Relaxed structures: Cmcm ScGe(111) on P63/mmc Ru(0001)

3 cells of ScGe(111) on 14 of Ru(0001), with [1-10] along [11-20]; the film is strained by +3.5% and −0.7% in the plane and −0.4% along its normal. The learned potential PET-MAD placed the film on the substrate, for up to three pairs of terminations. DFT then relaxed up to 6 Å on each side of the interface, with the rest of the substrate held and the rest of the film rigid, and the same atoms of each slab alone.

The interface (30 Ge, 84 Ru and 30 Sc atoms), relaxed in r2SCAN+rVV10:
144
Lattice="-5.3983 0 0 1.3496 -16.3628 0 0 0 38.4" pbc="T T F"
Ru -4.048 -14.806 7.253
Ru -1.349 -14.806 7.253
Ru -2.698 -12.468 7.253
Ru 0.001 -12.468 7.253
Ru -4.048 -10.131 7.253
Ru -1.349 -10.131 7.253
Ru -2.698 -7.793 7.253
Ru 0.001 -7.793 7.253
Ru -4.048 -5.455 7.253
Ru -1.349 -5.455 7.253
Ru -2.698 -3.118 7.253
Ru 0.001 -3.118 7.253
Ru -4.048 -0.78 7.253
Ru -1.349 -0.78 7.253
Ru -2.699 -15.583 9.306
Ru 0 -15.583 9.306
Ru -4.049 -13.246 9.306
Ru -1.349 -13.246 9.306
Ru -2.699 -10.908 9.306
Ru 0 -10.908 9.306
Ru -4.049 -8.571 9.306
Ru -1.349 -8.571 9.306
Ru -2.699 -6.233 9.306
Ru 0 -6.233 9.306
Ru -4.049 -3.896 9.306
Ru -1.349 -3.896 9.306
Ru -2.699 -1.558 9.306
Ru 0 -1.558 9.306
Ru -4.049 -14.806 11.457
Ru -1.35 -14.806 11.457
Ru -2.7 -12.468 11.457
Ru -0.001 -12.468 11.457
Ru -4.049 -10.13 11.457
Ru -1.35 -10.13 11.457
Ru -2.7 -7.793 11.457
Ru -0.001 -7.793 11.457
Ru -4.049 -5.455 11.457
Ru -1.35 -5.455 11.457
Ru -2.7 -3.118 11.457
Ru -0.001 -3.118 11.457
Ru -4.049 -0.78 11.457
Ru -1.35 -0.78 11.457
Ru -2.721 -15.574 13.592
Ru 0.001 -15.567 13.588
Ru -4.053 -13.226 13.601
Ru -1.358 -13.221 13.606
Ru -2.697 -10.902 13.608
Ru 0.005 -10.899 13.618
Ru -4.05 -8.566 13.597
Ru -1.346 -8.557 13.61
Ru -2.693 -6.234 13.597
Ru 0.002 -6.225 13.587
Ru -4.041 -3.883 13.589
Ru -1.343 -3.897 13.587
Ru -0.001 -1.553 13.591
Ru -2.692 -1.545 13.576
Ru -4.084 -14.774 15.724
Ru -1.373 -14.816 15.663
Ru -2.723 -12.455 15.735
Ru -4.024 -10.135 15.734
Ru -1.341 -10.122 15.734
Ru -2.706 -7.785 15.717
Ru 0.014 -7.786 15.73
Ru -4.021 -5.444 15.708
Ru -1.358 -5.449 15.707
Ru -2.667 -3.095 15.672
Ru 0.001 -3.118 15.694
Ru -4.051 -0.808 15.686
Ru -1.342 -0.754 15.669
Ru 0 -12.481 15.757
Ru -2.787 -15.649 17.724
Ru -3.99 -3.863 17.745
Ru -2.64 -1.552 17.744
Ru -0.057 -15.585 17.775
Ru -1.417 -13.332 17.765
Ru 0.048 -10.916 17.799
Ru -4.022 -8.579 17.829
Ru -1.337 -8.515 17.806
Ru -2.71 -6.207 17.832
Ru 0.015 -6.132 17.75
Ru -1.368 -3.88 17.82
Ru -0.048 -1.554 17.811
Ru -4.046 -13.235 17.941
Ru -2.63 -10.909 17.861
Ge -1.763 -15.16 19.823
Ge -1.041 -9.926 19.819
Ge 0.309 -4.507 19.813
Ge -2.722 -7.769 19.945
Sc 0.071 -7.338 20.041
Ge -1.246 -2.314 20.007
Sc -3.854 -1.741 20.018
Sc -0.814 -12.568 20.094
Sc -3.744 -10.463 20.348
Sc 0.786 -15.864 20.361
Sc -2.376 -4.955 20.358
Ge -3.63 -13.29 20.589
Ge -2.146 -12.291 22.445
Sc -2.29 -15.142 22.519
Sc -1.032 -9.689 22.53
Ge -0.856 -6.853 22.478
Sc 0.327 -4.269 22.521
Ge -4.798 -1.385 22.471
Sc -3.601 -7.559 22.989
Sc -2.185 -2.13 22.989
Sc 0.474 -13.029 23.101
Ge 0.256 -15.881 23.195
Ge -3.842 -10.382 23.19
Ge -2.494 -4.944 23.172
Ge -3.545 -14.965 25.02
Ge -2.195 -9.511 25.02
Ge -0.846 -4.056 25.02
Sc -2.431 -12.348 25.145
Sc -1.081 -6.893 25.145
Sc -5.13 -1.439 25.145
Sc -0.98 -15.714 25.732
Sc 0.37 -10.26 25.732
Sc -3.679 -4.806 25.732
Ge 0.131 -13.1 25.857
Ge -3.917 -7.645 25.857
Ge -2.568 -2.191 25.857
Ge -3.637 -12.22 27.655
Ge -2.287 -6.766 27.655
Ge -0.938 -1.311 27.655
Sc -3.885 -15.052 27.785
Sc -2.536 -9.598 27.785
Sc -1.186 -4.144 27.785
Ge -1.296 -15.797 28.444
Sc -1.087 -12.968 28.351
Ge 0.053 -10.343 28.444
Sc 0.263 -7.514 28.351
Ge -3.995 -4.889 28.444
Sc -3.786 -2.06 28.351
Ge 0.226 -14.916 30.431
Sc -3.938 -12.364 30.385
Ge -3.823 -9.462 30.431
Sc -2.588 -6.91 30.385
Ge -2.473 -4.008 30.431
Sc -1.239 -1.456 30.385
Sc -2.481 -15.629 30.866
Sc -1.132 -10.174 30.866
Sc 0.218 -4.72 30.866
Ge -1.298 -12.96 31.174
Ge 0.052 -7.505 31.174
Ge -3.997 -2.051 31.174

The strained slab of Cmcm ScGe(111) alone (30 Ge and 30 Sc atoms), relaxed in r2SCAN+rVV10:
60
Lattice="-5.3983 0 0 1.3496 -16.3628 0 0 0 25.6" pbc="T T F"
Ge -2.113 -15.069 7.053
Ge -0.764 -9.615 7.053
Ge -4.812 -4.16 7.053
Sc -0.924 -12.413 7.367
Sc 0.426 -6.958 7.367
Sc -3.623 -1.504 7.368
Ge -0.937 -2.212 7.75
Ge -3.636 -13.12 7.75
Ge -2.286 -7.666 7.75
Sc 0.539 -15.681 7.85
Sc -3.51 -10.227 7.85
Sc -2.161 -4.773 7.85
Ge -2.087 -12.252 9.791
Ge -0.738 -6.798 9.791
Ge -4.787 -1.344 9.791
Sc -2.302 -15.091 9.86
Sc -0.952 -9.637 9.86
Sc -5.001 -4.182 9.86
Sc 0.501 -13.008 10.442
Sc -3.547 -7.554 10.442
Sc -2.198 -2.1 10.442
Ge 0.248 -15.842 10.572
Ge -3.801 -10.388 10.572
Ge -2.451 -4.933 10.572
Ge -3.516 -14.954 12.382
Ge -2.167 -9.5 12.382
Ge -0.817 -4.046 12.382
Sc -2.402 -12.337 12.507
Sc -1.053 -6.883 12.507
Sc -5.101 -1.428 12.507
Sc -0.951 -15.704 13.094
Sc 0.398 -10.249 13.094
Sc -3.65 -4.795 13.094
Ge 0.16 -13.089 13.219
Ge -3.889 -7.635 13.219
Ge -2.539 -2.18 13.219
Ge -3.608 -12.209 15.017
Ge -2.259 -6.755 15.017
Ge -0.909 -1.301 15.017
Sc -3.857 -15.041 15.147
Sc -2.507 -9.587 15.147
Sc -1.158 -4.133 15.147
Sc -1.058 -12.957 15.713
Sc 0.292 -7.503 15.713
Sc -3.757 -2.049 15.713
Ge -1.268 -15.787 15.806
Ge 0.082 -10.332 15.806
Ge -3.967 -4.878 15.806
Sc -3.909 -12.354 17.747
Sc -2.56 -6.899 17.747
Sc -1.21 -1.445 17.747
Ge 0.255 -14.905 17.793
Ge -3.794 -9.451 17.793
Ge -2.444 -3.997 17.793
Sc -2.453 -15.618 18.228
Sc -1.103 -10.164 18.228
Sc 0.246 -4.709 18.228
Ge -1.269 -12.949 18.536
Ge 0.081 -7.495 18.536
Ge -3.968 -2.04 18.536
